Relaxed structures from a DFT study of these cases:
- an O vacancy with added H near the interface of amorphous Al2O3 on amorphous InGaZnO4
- an O vacancy near the interface of amorphous Al2O3 on amorphous InGaZnO4

They can include metastable forms and reference structures, such as a clean host or a free molecule. Learned potentials proposed many of the starting structures, and made any amorphous part.

A periodic cell (Al52Ga20HIn20O157Zn20, net moment 1 μB), relaxed in r2SCAN:
270
Lattice="11 0 0 0 11 0 0 0 25.6374" pbc="T T T"
O 7.618 9.46 0.161
O 0.299 9.955 0.248
In 2.578 3.989 0.493
O 5.717 7.233 0.598
Zn 6.985 0.183 0.748
Zn 3.554 0.55 0.702
Ga 8.078 3.589 0.665
Ga 5.758 5.395 0.989
O 6.069 3.216 1.145
O 9.046 5.165 1.131
In 3.588 7.551 1.078
O 1.405 7.728 1.129
In 9.422 9.089 1.1
O 3.902 5.413 1.224
In 10.978 6.133 1.19
O 3.164 2.252 1.619
O 3.352 9.81 1.573
Zn 10.932 2.929 1.661
O 0.436 0.999 1.759
O 9.059 2.511 1.774
Zn 1.476 9.667 1.871
O 0.994 4.458 2.142
O 5.798 0.297 2.322
O 9.649 7.501 2.524
O 8.77 10.606 2.45
Ga 5.786 2.117 2.58
O 6.427 5.55 2.796
Zn 8.467 5.804 2.984
Ga 10.353 0.325 3.079
O 4.31 7.689 3.078
Ga 2.83 2.04 3.416
O 0.366 9.722 3.482
In 4.267 9.874 3.493
Zn 8.858 2.84 3.683
O 1.055 6.703 3.665
O 7.129 2.081 3.85
O 4.584 2.703 3.869
Zn 5.016 4.715 3.954
Ga 1.348 4.865 3.97
Ga 10.734 7.959 3.98
O 2.874 0.355 4.086
In 7.384 10.921 4.185
O 1.593 2.997 4.327
O 9.384 4.557 4.279
Zn 2.879 7.113 4.275
In 6.045 7.324 4.312
O 6.029 9.389 4.44
O 10.105 1.436 4.52
O 3.215 5.18 4.539
O 7.944 6.894 5
Zn 1.587 10.195 5.027
O 2.955 8.84 5.11
Ga 5.711 2.435 5.507
O 6.182 4.243 5.509
O 8.776 10.058 5.504
Zn 0.137 2.958 5.687
O 10.664 8.109 5.774
O 0.87 4.92 5.891
O 6.556 0.888 5.959
In 8.291 4.997 5.989
O 5.039 6.824 6.123
In 2.803 4.079 6.401
In 9.784 0.537 6.532
O 4.13 2.349 6.579
In 8.677 8.242 6.627
O 0.844 10.75 6.734
Zn 0.289 6.527 6.763
In 3.862 8.298 6.944
O 9.708 2.644 7.027
Zn 2.722 0.939 7.11
O 1.494 2.546 7.18
O 4.122 10.4 7.322
Zn 5.648 5.409 7.381
O 9.407 6.297 7.412
O 1.746 7.677 7.614
In 6.33 10.824 7.695
O 7.406 4.436 7.802
O 7.015 8.812 7.804
Ga 0.809 9.288 7.898
O 4.001 4.521 8.057
O 8.411 0.417 8.161
In 8.064 2.556 8.514
O 6.051 1.878 8.649
Ga 4.391 2.715 8.56
O 10.101 9.031 8.599
In 0.229 3.059 8.802
Zn 8.512 5.515 9.043
O 3.299 1.181 9.121
O 4.178 8.322 9.061
Ga 3.846 10.218 9.234
O 5.926 6.111 9.279
O 1.931 9.762 9.359
O 10.909 1.12 9.53
Zn 2.245 7.596 9.586
O 9.418 3.813 9.653
In 6.294 8.149 9.664
O 5.655 10.401 9.851
O 1.693 3.883 10.01
In 9.318 10.934 10.018
Zn 1.608 0.524 10.102
Ga 9.98 7.892 10.118
O 8.308 7.065 10.24
Ga 4.68 5.274 10.324
O 4.537 3.405 10.394
O 0.483 6.915 10.377
Zn 6.074 1.297 10.566
O 8.028 1.522 10.598
O 3.19 6.392 10.768
Ga 2.876 2.983 11.192
O 9.758 9.356 11.294
In 1.211 5.315 11.588
O 2.164 1.378 11.699
In 9.18 2.86 11.704
O 3.381 9.35 11.819
O 5.425 5.914 12.017
Zn 7.513 6.266 11.959
Ga 4.215 7.496 11.97
O 5.889 8.471 11.973
O 10.949 3.675 12.247
O 5.194 1.22 12.256
Zn 5.018 10.317 12.341
O 8.1 4.523 12.406
O 2.828 4.206 12.542
O 10.096 1.067 12.751
Ga 0.919 1.257 13.029
Ga 9.789 8.916 13.084
O 8.298 7.724 13.231
Ga 2.287 9.121 13.31
Zn 4.349 4.877 13.411
O 0.545 8.271 13.409
O 3.252 7.357 13.51
O 0.617 5.595 13.645
Ga 5.91 2.025 13.702
O 7.763 2.173 13.794
Ga 6.684 8.425 13.764
O 1.504 10.741 13.908
O 5.856 3.832 14.044
Al 0.055 3.985 14.027
Al 7.74 4.042 14.061
O 6.255 10.179 14.067
O 0.97 2.503 14.338
Al 0.662 6.978 14.631
O 9.475 9.925 14.573
In 9.302 1.058 14.77
O 9.441 3.814 14.836
O 7.46 5.554 15.058
O 3.102 9.234 15.115
O 5.739 7.591 15.232
O 4.114 5.69 15.338
Al 3.639 7.505 15.319
O 5.312 1.433 15.396
O 10.21 7.229 15.583
Al 1.918 10.431 15.641
Al 6.191 10.916 15.667
O 3.064 3.391 15.835
Al 5.812 5.662 15.822
O 1.969 6.782 15.756
Al 8.659 6.476 16.023
Al 9.819 8.963 16.022
Al 1.401 2.519 16.078
O 0.666 4.263 16.111
Al 2.449 5.047 16.074
O 7.833 0.296 16.228
O 2.222 0.986 16.316
Al 4.583 2.745 16.418
O 8.191 8.22 16.372
O 0.442 9.658 16.39
O 10.528 1.87 16.482
Al 9.83 3.58 16.649
O 5.726 4.084 16.796
O 5.538 9.742 16.802
Al 6.505 8.192 16.926
O 8.073 2.82 17.222
O 8.94 5.156 17.203
O 3.956 7.662 17.286
O 6.634 6.358 17.389
Al 7.273 4.33 17.62
O 2.708 10.16 17.719
Al 7.894 1.165 17.764
O 2.534 5.215 17.846
Al 4.174 9.311 17.824
O 4.261 1.915 17.937
Al 2.605 1.044 18.146
O 1.536 2.582 18.068
Al 0.965 9.582 18.102
Al 2.729 6.878 18.326
O 10.318 3.524 18.492
O 6.475 0.556 18.646
Al 10.879 1.805 18.624
Al 1.176 4.312 18.63
O 1.376 7.954 18.611
O 10.192 9.102 18.624
O 6.738 8.481 18.711
O 0.855 0.223 18.837
O 9.311 0.844 18.767
O 0.141 5.759 18.909
Al 9.477 5.058 19.164
Al 7.207 6.775 19.151
O 7.485 4.703 19.345
O 8.943 6.819 19.348
Al 10.688 7.445 19.31
Al 5.082 1.515 19.466
O 4.536 9.342 19.612
Al 9.477 10.338 19.671
Al 6.37 9.963 19.753
O 3.275 0.884 19.92
O 3.489 6.733 19.928
O 1.958 4.247 20.323
O 5.981 6.379 20.383
O 0.451 1.966 20.467
O 5.929 2.797 20.485
O 7.972 10.195 20.493
Al 1.002 0.241 20.71
Al 4.853 7.765 20.706
Al 6.168 4.627 20.825
O 5.514 0.325 20.852
O 9.826 4.663 20.913
O 2.04 9.743 20.87
Al 3.736 10.447 20.95
Al 2.963 5.506 21.069
O 0.028 7.469 21.062
O 10.451 10.444 21.088
O 6.195 8.775 21.429
Al 1.368 3.035 21.469
O 4.415 4.674 21.733
Al 6.519 1.561 21.799
Al 1.619 8.176 21.782
Al 0.01 5.77 21.869
Al 8.86 3.726 22.007
O 3.629 8.227 21.995
O 8.27 2.044 22.087
O 1.809 6.318 22.142
Al 7.558 9.635 22.109
O 7.358 4.691 22.229
O 1.041 0.501 22.532
O 2.752 2.498 22.519
O 0.533 4.056 22.626
O 3.857 10.921 22.779
Al 10.618 10.322 22.86
O 6.906 0.068 22.998
Al 4.202 3.415 22.954
O 9.051 9.203 22.964
O 5.655 2.406 23.128
O 9.681 6.036 23.171
Al 2.496 0.901 23.322
O 0.689 8.856 23.288
Al 4.118 7.913 23.639
H 4.854 6.498 23.733
Al 9.395 7.675 23.75
Al 8.718 1.712 23.839
O 9.267 3.546 23.841
Al 7.858 5.457 23.768
Al 5.323 10.779 23.772
O 7.686 7.189 24.144
O 10.01 0.543 24.166
O 5.383 9.072 24.214
Al 0.023 3.951 24.285
O 4.144 3.496 24.723
O 2.813 8.132 24.758
O 2.146 0.658 24.988
Al 5.746 2.569 24.996
Al 1.045 8.444 25.047
O 6.926 4.676 25.099
Al 6.615 8.191 25.131
O 5.213 0.789 25.233
O 7.56 1.936 25.167
O 0.963 5.143 25.182
O 0.384 2.596 25.337
O 10.285 7.706 25.27
Al 0.429 0.782 25.528

A periodic cell (Al52Ga20HIn20O157Zn20, charge +2, net moment 1 μB), relaxed in r2SCAN:
270
Lattice="11 0 0 0 11 0 0 0 25.6374" pbc="T T T"
O 7.545 9.484 0.195
O 0.231 9.938 0.219
Ga 8.362 3.752 0.366
O 5.611 7.122 0.353
In 2.57 3.978 0.51
Zn 3.537 0.581 0.693
Zn 7.093 0.277 0.845
In 3.577 7.602 0.947
O 1.413 7.731 1.048
Ga 5.653 5.316 1.093
O 8.992 5.338 1.115
In 9.366 9.066 1.06
O 5.822 3.276 1.22
In 10.97 6.155 1.199
O 3.803 5.46 1.266
O 3.067 2.235 1.644
O 9.118 2.642 1.634
O 3.323 9.835 1.55
O 0.413 0.953 1.729
Zn 0.027 2.881 1.684
Zn 1.448 9.683 1.832
O 0.954 4.477 2.166
O 5.804 0.302 2.381
O 8.723 10.658 2.381
O 9.628 7.557 2.536
Ga 5.764 2.135 2.602
O 6.373 5.626 2.831
Zn 8.434 5.847 2.974
O 4.329 7.738 2.985
Ga 10.319 0.311 3.056
Ga 2.818 2.05 3.449
Zn 8.85 2.896 3.539
O 0.354 9.739 3.462
In 4.255 9.898 3.463
O 1.034 6.734 3.623
O 7.152 2.11 3.816
O 4.566 2.709 3.906
Zn 4.987 4.729 3.986
Ga 1.333 4.898 3.971
Ga 10.72 7.991 3.976
O 2.866 0.364 4.109
Zn 2.881 7.142 4.151
In 7.339 10.953 4.165
O 1.589 3.029 4.348
O 9.352 4.581 4.253
In 6.014 7.363 4.301
O 10.081 1.47 4.455
O 3.195 5.221 4.543
O 5.987 9.42 4.49
O 7.916 6.918 4.984
Zn 1.578 10.196 5.017
O 2.938 8.832 5.066
O 8.764 10.073 5.438
Ga 5.689 2.46 5.523
O 6.168 4.261 5.509
Zn 0.113 2.991 5.668
O 10.643 8.143 5.767
O 0.849 4.956 5.888
O 6.569 0.934 5.957
In 8.273 5.013 5.962
O 5.035 6.85 6.114
In 2.78 4.11 6.407
In 9.754 0.568 6.457
O 4.115 2.376 6.594
In 8.648 8.264 6.589
O 0.811 10.773 6.71
Zn 0.27 6.564 6.754
In 3.839 8.324 6.903
O 9.7 2.652 6.995
Zn 2.703 0.97 7.105
O 1.475 2.569 7.17
O 4.102 10.429 7.293
Zn 5.64 5.433 7.366
O 9.381 6.327 7.385
O 1.727 7.719 7.598
In 6.316 10.849 7.679
O 7.4 4.446 7.777
O 7.025 8.847 7.803
Ga 0.794 9.328 7.891
O 3.997 4.55 8.05
O 8.417 0.432 8.111
In 8.058 2.562 8.479
Ga 4.392 2.737 8.554
O 10.094 9.067 8.611
O 6.051 1.892 8.65
In 0.231 3.068 8.8
Zn 8.491 5.536 9.014
O 4.171 8.351 9.02
O 3.291 1.203 9.119
Ga 3.84 10.248 9.204
O 5.933 6.137 9.261
O 1.926 9.795 9.347
O 10.909 1.15 9.571
O 9.403 3.819 9.61
Zn 2.253 7.636 9.565
In 6.278 8.174 9.653
O 5.648 10.422 9.827
O 1.711 3.917 9.97
In 9.327 10.913 9.95
Zn 1.609 0.538 10.133
Ga 9.975 7.905 10.118
O 8.311 7.071 10.227
Ga 4.684 5.297 10.302
O 4.548 3.427 10.379
O 0.492 6.948 10.36
Zn 6.078 1.31 10.58
O 8.039 1.49 10.575
O 3.199 6.426 10.747
Ga 2.879 3.009 11.157
O 9.741 9.371 11.289
In 9.186 2.855 11.636
In 1.254 5.368 11.559
O 2.178 1.416 11.711
O 3.382 9.366 11.829
Zn 7.514 6.248 11.939
O 5.888 8.487 11.939
O 5.429 5.924 12
Ga 4.218 7.516 11.967
O 10.958 3.711 12.131
O 5.217 1.252 12.29
O 8.106 4.496 12.391
Zn 5.009 10.345 12.358
O 2.829 4.228 12.511
O 10.138 1.162 12.789
Ga 0.967 1.317 13.071
Ga 9.785 8.892 13.072
O 8.291 7.698 13.213
Ga 2.282 9.127 13.309
Zn 4.338 4.902 13.388
O 0.553 8.267 13.398
O 3.247 7.343 13.502
O 0.64 5.582 13.658
Ga 6.678 8.414 13.74
Ga 5.883 2.063 13.764
O 7.741 2.188 13.858
Al 0.016 3.984 13.87
O 1.528 10.777 13.908
O 6.252 10.173 14.046
O 5.845 3.88 14.091
Al 7.767 4.035 14.055
O 1.01 2.616 14.363
O 9.468 9.911 14.547
Al 0.676 6.977 14.636
In 9.31 1.043 14.745
O 9.503 3.865 14.819
O 7.462 5.521 15.058
O 3.104 9.23 15.11
O 5.706 7.572 15.186
Al 3.648 7.494 15.309
O 4.095 5.666 15.35
O 5.3 1.417 15.468
O 10.212 7.229 15.57
Al 1.933 10.445 15.63
Al 6.211 10.896 15.646
Al 5.794 5.544 15.778
O 1.971 6.777 15.777
O 3.061 3.379 15.961
Al 8.664 6.466 15.985
Al 9.79 8.955 16.016
Al 1.392 2.528 16.127
O 7.867 0.26 16.185
Al 2.489 5.063 16.154
O 2.228 0.993 16.345
O 8.151 8.192 16.315
O 0.448 9.641 16.319
O 0.718 4.263 16.429
O 10.526 1.878 16.465
Al 4.534 2.662 16.543
Al 9.853 3.606 16.648
O 5.543 9.739 16.781
O 5.694 4.003 16.861
Al 6.46 8.142 16.871
O 8.082 2.823 17.17
O 8.937 5.163 17.181
O 6.591 6.314 17.348
O 3.961 7.673 17.304
Al 7.285 4.339 17.579
Al 7.993 1.161 17.677
O 2.673 10.144 17.711
Al 4.168 9.334 17.789
O 2.604 5.256 17.929
Al 0.92 9.556 18.018
O 4.215 1.807 18.141
Al 2.512 0.96 18.215
O 1.523 2.522 18.171
Al 2.76 6.921 18.399
O 10.266 3.509 18.507
Al 1.128 4.332 18.487
O 10.139 9.048 18.472
O 6.604 0.54 18.591
Al 10.833 1.819 18.649
O 1.397 8.011 18.706
O 6.742 8.457 18.661
O 0.743 0.171 18.784
O 9.307 0.824 18.773
O 0.109 5.765 18.838
Al 7.213 6.759 19.081
Al 9.455 5.042 19.182
Al 10.662 7.423 19.249
O 7.483 4.74 19.299
O 8.932 6.826 19.335
Al 5.443 1.611 19.38
O 4.553 9.418 19.551
Al 9.507 10.277 19.599
Al 6.391 9.927 19.672
O 3.49 6.789 20.03
O 2.745 0.504 20.16
O 1.858 4.295 20.339
O 6.04 6.406 20.378
O 0.328 1.956 20.504
O 6.142 2.845 20.457
O 7.999 10.139 20.456
Al 1.001 0.337 20.647
O 5.442 0.487 20.78
Al 6.258 4.654 20.778
Al 4.885 7.685 20.812
O 9.772 4.678 20.913
O 0.028 7.399 20.997
O 10.591 10.248 20.975
Al 3.899 10.459 20.965
Al 2.975 5.474 21.087
Al 1.288 3.045 21.438
O 6.048 8.961 21.405
O 4.417 4.556 21.662
O 2.931 8.98 21.69
Al 6.66 1.703 21.831
Al 0.024 5.695 21.784
Al 1.44 7.968 21.908
Al 7.547 9.645 22.086
O 1.794 6.227 22.195
O 8.315 2.349 22.268
O 7.257 4.808 22.299
O 1.148 0.211 22.441
Al 8.941 4.153 22.389
O 2.682 2.432 22.479
O 4.386 7.252 22.549
O 0.399 3.949 22.642
Al 10.589 10.222 22.804
O 7.021 0.163 22.905
Al 4.153 3.336 22.926
O 9.008 9.109 22.926
O 3.95 10.85 22.877
O 5.576 2.276 23.139
O 9.781 5.934 23.08
H 4.887 6.561 23.072
Al 2.49 0.835 23.285
O 0.552 8.733 23.277
Al 3.844 8.805 23.351
Al 9.303 7.495 23.717
Al 5.484 0.065 23.825
Al 6.726 5.664 23.752
Al 8.758 1.751 23.896
O 10.07 0.557 24.081
O 7.548 7.206 24.081
O 9.334 3.548 24.23
O 5.394 9.29 24.182
Al 0.113 3.953 24.356
O 2.762 8.374 24.643
O 4.098 3.531 24.676
O 2.147 0.558 24.939
Al 0.967 8.442 25.028
Al 5.744 2.694 25.1
O 6.756 4.546 25.123
Al 6.528 8.284 25.094
O 7.539 1.924 25.198
O 1.007 5.182 25.203
O 10.2 7.669 25.248
O 5.217 0.907 25.337
O 0.587 2.588 25.353
Al 0.452 0.759 25.501

A periodic cell (Al52Ga20HIn20O157Zn20, charge +3), relaxed in r2SCAN:
270
Lattice="11 0 0 0 11 0 0 0 25.6374" pbc="T T T"
O 7.571 9.449 0.168
O 0.238 9.974 0.213
O 5.601 7.164 0.32
In 2.58 4.041 0.504
Zn 3.532 0.625 0.677
Ga 8.087 3.576 0.713
Zn 7.074 0.195 0.879
Ga 5.722 5.406 0.976
In 3.589 7.632 0.957
O 9.011 5.178 1.078
O 1.434 7.738 1.062
In 9.371 9.07 1.112
O 6.086 3.267 1.193
O 3.871 5.467 1.239
In 10.974 6.147 1.208
O 3.331 9.864 1.512
O 3.126 2.302 1.611
O 0.428 0.984 1.736
Zn 10.939 2.925 1.674
O 9.065 2.517 1.839
Zn 1.457 9.76 1.84
O 0.967 4.473 2.146
O 5.788 0.317 2.375
O 8.7 10.644 2.396
O 9.623 7.497 2.526
Ga 5.767 2.14 2.6
O 6.402 5.647 2.758
Ga 10.296 0.353 3.041
Zn 8.432 5.827 2.955
O 4.328 7.754 2.984
Ga 2.805 2.079 3.414
O 0.312 9.739 3.431
In 4.239 9.914 3.454
O 1.035 6.733 3.605
Zn 8.845 2.873 3.736
O 7.11 2.114 3.868
O 4.557 2.74 3.865
Zn 4.996 4.76 3.926
O 2.82 0.373 4.026
Ga 1.338 4.903 3.967
Ga 10.716 7.98 3.969
Zn 2.879 7.155 4.166
In 7.331 10.961 4.224
O 1.571 3.035 4.324
O 9.346 4.617 4.262
In 6.012 7.383 4.306
O 10.089 1.446 4.497
O 3.201 5.229 4.513
O 5.967 9.441 4.481
O 7.906 6.959 4.997
O 2.927 8.861 5.05
Zn 1.551 10.214 4.994
Ga 5.7 2.491 5.51
O 6.165 4.302 5.467
O 8.76 10.086 5.474
Zn 0.143 2.99 5.694
O 10.641 8.143 5.753
O 0.865 4.97 5.882
O 6.557 0.957 5.993
In 8.262 5.067 5.968
O 5.01 6.872 6.103
In 2.797 4.136 6.4
In 9.77 0.565 6.502
O 4.121 2.402 6.573
In 8.658 8.287 6.625
O 0.822 10.781 6.705
Zn 0.275 6.576 6.755
In 3.834 8.357 6.902
O 9.708 2.66 6.998
Zn 2.709 0.991 7.114
O 1.491 2.59 7.173
O 4.092 10.454 7.297
Zn 5.632 5.467 7.366
O 9.384 6.344 7.392
O 1.733 7.736 7.589
In 6.31 10.874 7.715
O 7.387 4.463 7.762
O 7.016 8.868 7.82
Ga 0.802 9.342 7.896
O 4 4.57 8.047
O 8.412 0.448 8.134
In 8.052 2.58 8.475
Ga 4.389 2.759 8.553
O 10.092 9.072 8.588
O 6.048 1.92 8.663
In 0.232 3.086 8.803
Zn 8.473 5.55 9.016
O 4.17 8.374 9.02
O 3.284 1.23 9.12
Ga 3.833 10.27 9.213
O 5.935 6.154 9.26
O 1.923 9.81 9.353
O 10.901 1.157 9.548
O 9.396 3.836 9.601
Zn 2.257 7.643 9.559
In 6.273 8.193 9.668
O 5.63 10.461 9.847
O 1.711 3.932 9.968
In 9.315 10.94 9.979
Zn 1.596 0.552 10.133
Ga 9.977 7.916 10.104
O 8.313 7.084 10.226
Ga 4.688 5.313 10.305
O 0.495 6.961 10.348
O 4.542 3.445 10.38
Zn 6.06 1.359 10.603
O 8.026 1.515 10.588
O 3.203 6.442 10.747
Ga 2.872 3.013 11.156
O 9.755 9.382 11.279
In 9.19 2.879 11.622
In 1.253 5.385 11.558
O 2.165 1.42 11.712
Zn 7.517 6.261 11.942
O 5.884 8.508 11.921
O 3.379 9.386 11.851
O 5.432 5.938 12
Ga 4.216 7.545 11.962
O 10.959 3.726 12.123
O 5.197 1.309 12.317
O 8.094 4.5 12.389
Zn 4.997 10.386 12.372
O 2.814 4.23 12.511
O 10.126 1.182 12.791
Ga 0.962 1.306 13.079
Ga 9.781 8.889 13.06
O 8.281 7.711 13.198
Ga 2.272 9.123 13.323
Zn 4.296 4.964 13.369
O 0.545 8.26 13.407
O 3.252 7.33 13.498
O 0.647 5.582 13.667
Ga 6.667 8.427 13.728
Ga 5.857 2.113 13.8
O 7.71 2.216 13.882
Al 0.034 3.98 13.863
O 1.505 10.768 13.923
O 6.25 10.192 14.029
Al 7.815 4.043 14.06
O 5.825 3.952 14.17
O 1.014 2.61 14.366
O 9.451 9.918 14.528
In 9.292 1.052 14.739
Al 0.664 6.973 14.652
O 9.526 3.84 14.818
O 7.494 5.507 15.066
O 3.087 9.219 15.119
O 5.692 7.585 15.152
Al 3.664 7.484 15.305
O 4.09 5.658 15.357
O 5.283 1.41 15.473
O 10.189 7.225 15.573
Al 1.91 10.43 15.647
Al 6.207 10.889 15.639
Al 5.79 5.345 15.675
O 1.971 6.778 15.783
O 3.056 3.373 15.972
Al 8.642 6.471 16.027
Al 9.761 8.952 15.986
Al 1.392 2.523 16.129
O 7.861 0.267 16.183
Al 2.49 5.064 16.16
O 8.127 8.197 16.327
O 0.412 9.633 16.338
O 2.22 0.985 16.351
O 0.722 4.256 16.447
O 10.532 1.87 16.488
Al 4.502 2.622 16.564
Al 9.862 3.601 16.652
Al 6.411 8.084 16.845
O 5.542 9.732 16.777
O 5.687 3.937 16.893
O 8.092 2.83 17.17
O 8.961 5.157 17.2
O 6.619 6.252 17.335
O 3.976 7.667 17.307
Al 7.279 4.341 17.594
Al 7.986 1.168 17.676
O 2.641 10.125 17.701
Al 4.15 9.339 17.763
O 2.616 5.26 17.932
Al 0.895 9.54 18.038
Al 2.489 0.937 18.221
O 4.185 1.767 18.15
O 1.525 2.511 18.191
Al 2.77 6.922 18.408
O 10.274 3.503 18.521
Al 1.15 4.327 18.492
O 10.143 9.036 18.529
O 6.594 0.54 18.594
Al 10.829 1.81 18.626
O 6.705 8.406 18.648
O 0.732 0.173 18.797
O 9.293 0.828 18.785
O 1.408 8.015 18.764
O 0.133 5.767 18.85
Al 9.478 5.052 19.136
Al 7.216 6.729 19.075
O 7.506 4.704 19.322
O 8.935 6.809 19.342
Al 10.665 7.415 19.285
Al 5.421 1.607 19.373
O 4.539 9.439 19.522
Al 6.372 9.896 19.61
Al 9.484 10.279 19.608
O 3.513 6.777 20.041
O 2.728 0.465 20.186
O 1.924 4.279 20.325
O 6.069 6.386 20.4
O 7.957 10.106 20.433
O 6.103 2.837 20.464
O 0.328 1.966 20.552
Al 0.991 0.337 20.659
O 5.399 0.493 20.786
Al 6.251 4.644 20.814
Al 4.901 7.645 20.818
O 9.826 4.653 20.892
O 10.566 10.27 20.984
Al 3.896 10.418 20.971
Al 2.981 5.478 21.106
O 10.974 7.373 21.053
Al 1.344 3.057 21.433
O 5.989 8.964 21.403
O 4.437 4.593 21.718
O 2.95 8.913 21.722
Al 6.549 1.602 21.807
Al 10.987 5.674 21.864
Al 1.409 7.959 21.928
Al 8.858 3.725 21.973
O 8.298 2.052 22.095
Al 7.492 9.653 22.064
O 7.377 4.7 22.239
O 1.792 6.24 22.205
O 1.172 0.139 22.458
O 2.721 2.415 22.48
O 0.508 4.003 22.642
O 4.465 7.176 22.59
Al 10.561 10.258 22.794
O 6.925 0.118 22.923
Al 4.168 3.351 22.946
O 8.967 9.204 22.917
O 3.944 10.817 22.918
H 5.037 6.545 23.034
O 5.623 2.346 23.141
O 9.742 6.024 23.201
Al 2.494 0.827 23.288
O 0.425 8.671 23.306
Al 3.862 8.732 23.353
Al 9.444 7.689 23.72
Al 8.765 1.761 23.846
O 9.215 3.63 23.833
Al 7.959 5.387 23.811
Al 5.459 10.96 23.887
O 10.049 0.556 24.038
O 7.691 7.155 24.093
O 5.407 9.206 24.188
Al 10.986 3.985 24.302
O 2.735 8.384 24.621
O 4.147 3.563 24.7
O 2.108 0.726 24.955
Al 5.8 2.704 25.019
Al 6.607 8.207 25.035
O 6.868 4.606 25.054
Al 0.969 8.462 25.069
O 7.613 1.956 25.185
O 0.967 5.14 25.192
O 5.258 0.917 25.334
O 0.218 2.592 25.329
O 10.217 7.692 25.327
Al 0.391 0.797 25.497
